Relaxed structures: P63/mmc MoSe2(0001) on Fm-3m CaO(100)

6 cells of MoSe2(0001) on 5 of CaO(100), with [11-20] along [011]; the film is strained by +2.4% and −1.5% in the plane and +0.1% along its normal. The learned potential PET-MAD placed the film on the substrate, for up to three pairs of terminations. DFT then relaxed up to 6 Å on each side of the interface, with the rest of the substrate held and the rest of the film rigid, and the same atoms of each slab alone.

The interface (40 Ca, 24 Mo, 40 O and 48 Se atoms), relaxed in r2SCAN+rVV10:
152
Lattice="3.3892 0 0 0 16.9459 0 0 0 56" pbc="T T F"
Ca 1.695 1.692 6.517
O 3.389 3.386 6.548
Ca 1.695 5.081 6.517
O 3.389 6.775 6.548
Ca 1.695 8.47 6.517
O 3.389 10.165 6.548
Ca 1.695 11.859 6.517
O 3.389 13.554 6.548
Ca 1.695 15.248 6.517
O 3.389 16.943 6.548
Ca 0.001 -0.001 8.883
O 1.694 1.694 8.893
Ca 0.001 3.388 8.883
O 1.694 5.084 8.893
Ca 0.001 6.777 8.883
O 1.694 8.473 8.893
Ca 0.001 10.166 8.883
O 1.694 11.862 8.893
Ca 0.001 13.556 8.883
O 1.694 15.251 8.893
O 0 0 11.275
Ca 1.695 1.695 11.275
O 0 3.389 11.275
Ca 1.695 5.084 11.275
O 0 6.778 11.275
Ca 1.695 8.473 11.275
O 0 10.168 11.275
Ca 1.695 11.862 11.275
O 0 13.557 11.275
Ca 1.695 15.251 11.275
Ca 0 0 13.671
O 1.695 1.695 13.671
Ca 0 3.389 13.671
O 1.695 5.084 13.671
Ca 0 6.778 13.671
O 1.695 8.473 13.671
Ca 0 10.168 13.671
O 1.695 11.862 13.671
Ca 0 13.557 13.671
O 1.695 15.251 13.671
O 0 0 16.068
Ca 1.695 1.695 16.068
O 0 3.389 16.068
Ca 1.695 5.084 16.068
O 0 6.778 16.068
Ca 1.695 8.473 16.068
O 0 10.168 16.068
Ca 1.695 11.862 16.068
O 0 13.557 16.068
Ca 1.695 15.251 16.068
Ca 0 0 18.465
O 1.695 1.695 18.465
Ca 0 3.389 18.465
O 1.695 5.084 18.465
Ca 0 6.778 18.465
O 1.695 8.473 18.465
Ca 0 10.168 18.465
O 1.695 11.862 18.465
Ca 0 13.557 18.465
O 1.695 15.251 18.465
O 0.002 -0.001 20.868
Ca 1.697 1.695 20.857
O 0.002 3.391 20.865
Ca 1.696 5.085 20.857
O 0.002 6.779 20.865
Ca 1.697 8.473 20.854
O 0.003 10.168 20.857
Ca 1.697 11.862 20.855
O 0.002 13.557 20.867
Ca 1.696 15.25 20.859
O 1.711 1.696 23.184
Ca 0.003 3.395 23.23
O 1.689 5.088 23.187
Ca 0.003 6.781 23.233
O 1.701 8.476 23.183
Ca 0.005 10.166 23.22
O 1.705 11.858 23.183
Ca 0.004 13.553 23.236
O 1.687 15.247 23.192
Ca 0.003 16.943 23.234
Se 2.865 4.358 26.433
Se 1.165 7.18 26.397
Se 2.861 10.035 26.396
Se 1.162 12.879 26.412
Se 2.867 15.705 26.447
Se 1.159 1.554 26.459
Mo 2.859 8.13 28.039
Mo 1.167 10.965 28.043
Mo 2.856 2.479 28.112
Mo 1.169 5.303 28.074
Mo 2.858 13.79 28.077
Mo 1.17 16.609 28.114
Se 2.864 4.394 29.737
Se 1.165 7.218 29.7
Se 2.862 10.03 29.69
Se 1.164 12.845 29.716
Se 1.162 1.558 29.766
Se 2.865 15.667 29.754
Se 2.862 2.461 32.961
Se 1.168 5.285 32.961
Se 2.862 8.109 32.961
Se 1.168 10.934 32.961
Se 2.862 13.758 32.961
Se 1.168 16.582 32.961
Mo 1.168 1.533 34.616
Mo 2.862 4.357 34.616
Mo 1.168 7.182 34.616
Mo 2.862 10.006 34.616
Mo 1.168 12.831 34.616
Mo 2.862 15.655 34.616
Se 2.861 2.461 36.272
Se 1.166 5.285 36.272
Se 2.861 8.11 36.272
Se 1.166 10.934 36.272
Se 2.861 13.758 36.272
Se 1.166 16.583 36.272
Se 1.167 1.524 39.526
Se 2.861 4.349 39.526
Se 1.167 7.173 39.526
Se 2.861 9.997 39.526
Se 1.167 12.822 39.526
Se 2.861 15.646 39.526
Mo 2.861 2.452 41.18
Mo 1.166 5.276 41.18
Mo 2.861 8.101 41.18
Mo 1.166 10.925 41.18
Mo 2.861 13.749 41.18
Mo 1.166 16.573 41.18
Se 1.168 1.524 42.834
Se 2.862 4.348 42.834
Se 1.168 7.173 42.834
Se 2.862 9.997 42.834
Se 1.168 12.821 42.834
Se 2.862 15.646 42.834
Se 2.864 2.45 46.138
Se 1.17 5.274 46.138
Se 2.864 8.098 46.138
Se 1.17 10.923 46.138
Se 2.864 13.747 46.138
Se 1.17 16.571 46.138
Mo 1.17 1.524 47.783
Mo 2.865 4.348 47.783
Mo 1.17 7.173 47.783
Mo 2.865 9.997 47.783
Mo 1.17 12.821 47.783
Mo 2.865 15.646 47.783
Se 2.865 2.451 49.433
Se 1.171 5.276 49.433
Se 2.865 8.1 49.433
Se 1.171 10.924 49.433
Se 2.865 13.749 49.433
Se 1.171 16.573 49.433

The strained slab of P63/mmc MoSe2(0001) alone (24 Mo and 48 Se atoms), relaxed in r2SCAN+rVV10:
72
Lattice="3.3892 0 0 0 16.9459 0 0 0 38.4" pbc="T T F"
Se 1.177 1.579 7.685
Se 2.871 4.403 7.685
Se 1.177 7.228 7.685
Se 2.871 10.052 7.685
Se 1.177 12.877 7.685
Se 2.871 15.701 7.685
Mo 2.871 2.507 9.335
Mo 1.177 5.331 9.335
Mo 2.871 8.156 9.335
Mo 1.177 10.98 9.335
Mo 2.871 13.804 9.336
Mo 1.177 16.628 9.335
Se 1.177 1.579 10.987
Se 2.871 4.404 10.987
Se 1.177 7.228 10.986
Se 2.871 10.052 10.987
Se 1.177 12.876 10.987
Se 2.871 15.701 10.987
Se 2.868 2.495 14.265
Se 1.174 5.32 14.265
Se 2.868 8.144 14.265
Se 1.174 10.968 14.265
Se 2.868 13.793 14.265
Se 1.174 16.617 14.265
Mo 1.174 1.568 15.921
Mo 2.869 4.392 15.921
Mo 1.174 7.217 15.921
Mo 2.869 10.041 15.921
Mo 1.174 12.865 15.921
Mo 2.869 15.69 15.921
Se 2.867 2.496 17.576
Se 1.173 5.32 17.576
Se 2.867 8.144 17.576
Se 1.173 10.969 17.576
Se 2.867 13.793 17.576
Se 1.173 16.617 17.576
Se 1.173 1.559 20.831
Se 2.868 4.383 20.831
Se 1.173 7.208 20.831
Se 2.868 10.032 20.831
Se 1.173 12.856 20.831
Se 2.868 15.681 20.831
Mo 2.867 2.487 22.485
Mo 1.173 5.311 22.485
Mo 2.867 8.135 22.485
Mo 1.173 10.96 22.485
Mo 2.867 13.784 22.485
Mo 1.173 16.608 22.485
Se 1.174 1.559 24.139
Se 2.869 4.383 24.139
Se 1.174 7.207 24.139
Se 2.869 10.032 24.139
Se 1.174 12.856 24.139
Se 2.869 15.681 24.139
Se 2.871 2.485 27.442
Se 1.176 5.309 27.442
Se 2.871 8.133 27.442
Se 1.176 10.957 27.442
Se 2.871 13.782 27.442
Se 1.176 16.606 27.442
Mo 1.177 1.559 29.087
Mo 2.871 4.383 29.087
Mo 1.177 7.207 29.087
Mo 2.871 10.032 29.087
Mo 1.177 12.856 29.087
Mo 2.871 15.68 29.087
Se 2.872 2.486 30.737
Se 1.177 5.31 30.737
Se 2.872 8.135 30.737
Se 1.177 10.959 30.737
Se 2.872 13.783 30.737
Se 1.177 16.608 30.737
